Relaxed structures: R-3m CaGa2As2(10-14) on R-3c Al2O3(0001)

2 cells of CaGa2As2(10-14) on 4 of Al2O3(0001), with [1-210] along [10-10]; the film is strained by +3.4% and +0.2% in the plane and −0.3% along its normal. The learned potential PET-MAD placed the film on the substrate, for up to three pairs of terminations. DFT then relaxed up to 6 Å on each side of the interface, with the rest of the substrate held and the rest of the film rigid, and the same atoms of each slab alone.

The interface (64 Al, 32 As, 16 Ca, 32 Ga and 96 O atoms), relaxed in r2SCAN+rVV10:
240
Lattice="0 8.2256 0 -9.4981 0 0 0 0 53.76" pbc="T T F"
Al -4.748 2.742 7.189
Al 0.001 2.742 7.189
Al -7.123 6.855 7.189
Al -2.374 6.855 7.189
O -6.249 0.062 7.381
O -1.5 0.062 7.381
O -8.694 1.268 7.381
O -3.945 1.268 7.381
O -6.427 2.781 7.381
O -1.678 2.781 7.381
O -8.623 4.175 7.381
O -3.874 4.175 7.381
O -6.32 5.381 7.381
O -1.571 5.381 7.381
O -8.802 6.894 7.381
O -4.053 6.894 7.381
Al -7.123 1.37 8.264
Al -2.374 1.37 8.264
Al -4.749 5.483 8.264
Al 0 5.483 8.264
Al -4.749 0 8.527
Al 0 0 8.527
Al -7.123 4.112 8.527
Al -2.374 4.112 8.527
O -7.861 0.089 9.528
O -3.112 0.089 9.528
O -5.646 1.371 9.529
O -0.896 1.371 9.529
O -7.864 2.649 9.527
O -3.115 2.649 9.527
O -5.486 4.202 9.528
O -0.737 4.202 9.528
O -8.02 5.484 9.529
O -3.271 5.484 9.529
O -5.489 6.762 9.527
O -0.74 6.762 9.527
Al -4.749 2.741 10.403
Al 0 2.741 10.403
Al -7.123 6.854 10.403
Al -2.375 6.854 10.403
Al -7.124 1.371 10.859
Al -2.375 1.371 10.859
Al -4.749 5.484 10.859
Al 0 5.484 10.859
O -8.771 1.482 11.705
O -4.022 1.482 11.705
O -6.203 2.742 11.705
O -1.454 2.742 11.705
O -8.771 4.001 11.705
O -4.022 4.001 11.705
O -6.396 5.595 11.705
O -1.647 5.595 11.705
O -8.578 6.855 11.705
O -3.829 6.855 11.705
O -6.396 8.114 11.705
O -1.647 8.114 11.705
Al -4.749 0 12.543
Al 0 0 12.543
Al -7.124 4.113 12.543
Al -2.375 4.113 12.543
Al -4.749 2.742 13.026
Al 0 2.742 13.026
Al -7.124 6.855 13.026
Al -2.375 6.855 13.026
O -8.044 0 13.864
O -3.295 0 13.864
O -5.476 1.26 13.864
O -0.727 1.26 13.864
O -7.851 2.853 13.864
O -3.102 2.853 13.864
O -5.669 4.113 13.864
O -0.92 4.113 13.864
O -7.851 5.372 13.864
O -3.102 5.372 13.864
O -5.476 6.966 13.864
O -0.727 6.966 13.864
Al -7.124 1.371 14.702
Al -2.375 1.371 14.702
Al -4.749 5.484 14.702
Al 0 5.484 14.702
Al -4.749 0 15.184
Al 0 0 15.184
Al -7.124 4.113 15.184
Al -2.375 4.113 15.184
O -6.396 0.111 16.023
O -1.647 0.111 16.023
O -8.578 1.371 16.023
O -3.829 1.371 16.023
O -6.396 2.631 16.023
O -1.647 2.631 16.023
O -8.771 4.224 16.023
O -4.022 4.224 16.023
O -6.203 5.484 16.023
O -1.454 5.484 16.023
O -8.771 6.743 16.023
O -4.022 6.743 16.023
Al -4.749 2.742 16.861
Al 0 2.742 16.861
Al -7.124 6.855 16.861
Al -2.375 6.855 16.861
Al -7.124 1.371 17.343
Al -2.375 1.371 17.343
Al -4.749 5.484 17.343
Al 0 5.484 17.343
O -5.476 1.482 18.181
O -0.727 1.482 18.181
O -8.044 2.742 18.181
O -3.295 2.742 18.181
O -5.476 4.001 18.181
O -0.727 4.001 18.181
O -7.851 5.595 18.181
O -3.102 5.595 18.181
O -5.669 6.855 18.181
O -0.92 6.855 18.181
O -7.851 8.114 18.181
O -3.102 8.114 18.181
Al -2.33 4.116 19.03
Al -7.155 4.156 19.042
Al -9.495 8.225 19.037
Al -4.763 8.195 19.019
Al -4.747 2.735 19.359
Al -9.492 2.724 19.54
Al -7.135 6.863 19.526
Al -2.356 6.856 19.513
O -1.478 0.021 20.332
O -1.667 2.837 20.336
O -6.389 5.362 20.34
O -1.675 5.356 20.34
O -8.767 6.939 20.348
O -4.018 6.96 20.335
O -6.209 0.009 20.357
O -8.731 1.253 20.359
O -4.033 1.356 20.422
O -3.937 4.043 20.44
O -8.551 4.103 20.357
O -6.263 2.783 20.512
Al -4.784 5.516 21.327
Al -2.318 1.36 21.373
Al -9.49 5.486 21.385
Al -7.176 1.335 21.473
Al -9.488 8.218 21.638
Al -4.76 8.173 21.61
Al -7.187 4.112 21.73
Al -2.337 4.113 21.662
Al -4.796 2.739 21.846
O -0.705 6.804 22.426
O -3.179 0.051 22.529
O -5.554 1.3 22.543
O -0.865 1.312 22.479
O -3.162 2.685 22.491
O -5.524 4.202 22.518
O -0.767 4.194 22.455
O -3.224 5.454 22.545
O -5.465 6.78 22.468
O -7.918 0.063 22.564
O -7.94 2.69 22.555
O -7.973 5.457 22.575
Al -7.091 6.859 23.088
Al -2.271 6.859 23.092
Al -0.129 2.739 23.156
Ca -3.993 1.137 24.419
Ca -4.377 4.882 24.463
Ga -7.782 0.819 25.296
As -1.66 2.882 25.291
Ga -7.791 4.914 25.398
As -6.371 2.858 25.492
As -6.324 7.001 25.465
As -2.101 6.96 25.538
Ga -0.615 0.742 26.034
Ga -0.619 4.986 26.074
Ga -6.206 2.857 27.968
Ga -6.157 6.964 28.076
Ca -2.519 2.853 28.29
As -4.766 0.821 28.35
As -4.761 4.889 28.353
Ca -2.639 6.967 28.431
As -0.303 0.765 28.515
As -0.318 4.931 28.547
Ga -8.379 2.848 29.044
Ga -8.386 6.958 29.056
Ga -4.595 0.81 30.872
Ga -4.595 4.923 30.872
Ca -0.922 0.788 31.448
As -3.159 2.858 31.369
Ca -0.922 4.901 31.448
As -3.159 6.971 31.369
As -8.184 2.831 31.529
As -8.184 6.944 31.529
Ga -6.748 0.765 32.027
Ga -6.748 4.878 32.027
Ga -2.925 2.867 33.875
Ga -2.925 6.979 33.875
As -1.489 0.802 34.372
As -1.489 4.915 34.372
As -6.514 0.775 34.532
Ca -8.75 2.845 34.451
As -6.514 4.887 34.532
Ca -8.75 6.958 34.451
Ga -5.078 2.821 35.03
Ga -5.078 6.934 35.03
Ga -1.254 0.81 36.878
Ga -1.254 4.923 36.878
As -9.317 2.858 37.375
As -9.317 6.971 37.375
Ca -7.08 0.788 37.454
As -4.844 2.831 37.535
Ca -7.08 4.901 37.454
As -4.844 6.944 37.535
Ga -3.408 0.765 38.033
Ga -3.408 4.878 38.033
Ga -9.083 2.867 39.881
Ga -9.083 6.979 39.881
As -7.647 0.802 40.378
As -7.647 4.915 40.378
As -3.174 0.775 40.538
Ca -5.41 2.845 40.457
As -3.174 4.887 40.538
Ca -5.41 6.958 40.457
Ga -1.738 2.821 41.035
Ga -1.738 6.934 41.035
Ga -7.414 0.78 42.871
Ga -7.414 4.893 42.871
As -5.996 2.836 43.379
As -5.996 6.949 43.379
Ca -3.762 0.776 43.486
As -1.504 2.833 43.529
Ca -3.762 4.888 43.486
As -1.504 6.946 43.529
Ga -0.074 0.778 44.02
Ga -0.074 4.891 44.02
Ga -5.52 2.828 45.907
Ga -5.52 6.941 45.907
Ca -2.09 2.826 46.432
Ca -2.09 6.939 46.432
As -4.206 0.772 46.455
As -4.206 4.885 46.455
As -9.334 0.773 46.578
Ga -7.901 2.829 46.561
As -9.334 4.886 46.578
Ga -7.901 6.942 46.561

The strained slab of R-3m CaGa2As2(10-14) alone (32 As, 16 Ca and 32 Ga atoms), relaxed in r2SCAN+rVV10:
80
Lattice="0 8.2256 0 -9.4981 0 0 0 0 34.56" pbc="T T F"
Ga -7.962 0.791 6.721
As -6.522 2.848 6.674
Ga -7.962 4.904 6.721
As -6.522 6.961 6.674
Ca -4.262 0.79 6.813
As -2.146 2.846 6.754
Ca -4.262 4.903 6.813
As -2.147 6.958 6.754
Ga -0.837 0.788 7.308
Ga -0.837 4.901 7.308
Ga -6.235 2.85 9.226
Ga -6.235 6.962 9.227
As -4.804 0.794 9.7
Ca -2.54 2.847 9.729
As -4.804 4.907 9.7
Ca -2.54 6.96 9.729
As -0.299 0.788 9.827
As -0.299 4.901 9.827
Ga -8.391 2.842 10.362
Ga -8.391 6.954 10.362
Ga -4.587 0.805 12.197
Ga -4.587 4.918 12.197
As -3.152 2.853 12.695
As -3.152 6.966 12.695
Ca -0.915 0.783 12.774
Ca -0.915 4.896 12.774
As -8.177 2.826 12.854
As -8.177 6.939 12.854
Ga -6.741 0.759 13.352
Ga -6.741 4.872 13.352
Ga -2.917 2.861 15.2
Ga -2.917 6.974 15.2
As -1.482 0.797 15.698
As -1.482 4.909 15.698
Ca -8.743 2.84 15.777
Ca -8.743 6.952 15.777
As -6.506 0.769 15.857
As -6.506 4.882 15.857
Ga -5.071 2.816 16.355
Ga -5.071 6.929 16.355
Ga -1.247 0.805 18.203
Ga -1.247 4.918 18.203
As -9.31 2.853 18.701
As -9.31 6.966 18.701
Ca -7.073 0.783 18.78
Ca -7.073 4.896 18.78
As -4.836 2.826 18.86
As -4.836 6.939 18.86
Ga -3.401 0.759 19.358
Ga -3.401 4.872 19.358
Ga -9.075 2.861 21.206
Ga -9.075 6.974 21.206
As -7.64 0.797 21.704
As -7.64 4.909 21.704
Ca -5.403 2.84 21.783
Ca -5.403 6.952 21.783
As -3.166 0.769 21.863
As -3.166 4.882 21.863
Ga -1.731 2.816 22.361
Ga -1.731 6.929 22.361
Ga -7.407 0.775 24.196
Ga -7.407 4.888 24.196
As -5.989 2.831 24.705
As -5.989 6.944 24.705
Ca -3.755 0.77 24.811
Ca -3.755 4.883 24.811
As -1.497 2.828 24.855
As -1.497 6.94 24.855
Ga -0.067 0.773 25.346
Ga -0.067 4.886 25.346
Ga -5.512 2.823 27.233
Ga -5.512 6.936 27.233
As -4.199 0.767 27.781
Ca -2.083 2.821 27.757
As -4.199 4.88 27.781
Ca -2.083 6.934 27.757
As -9.327 0.768 27.904
Ga -7.894 2.824 27.887
As -9.327 4.881 27.904
Ga -7.894 6.936 27.887
